Relaxed crystal structures

La2SiP (Cmcm), relaxed in r2SCAN+rVV10:
{"group": "Cmcm", "cell": {"a": 4.413, "b": 24.031, "c": 4.088}, "sites": [["La", "4c", 0, 0.0677, 0.25], ["La", "4c", 0, 0.3107, 0.25], ["Si", "4c", 0, 0.4686, 0.25], ["P", "4c", 0, 0.188, 0.25]]}
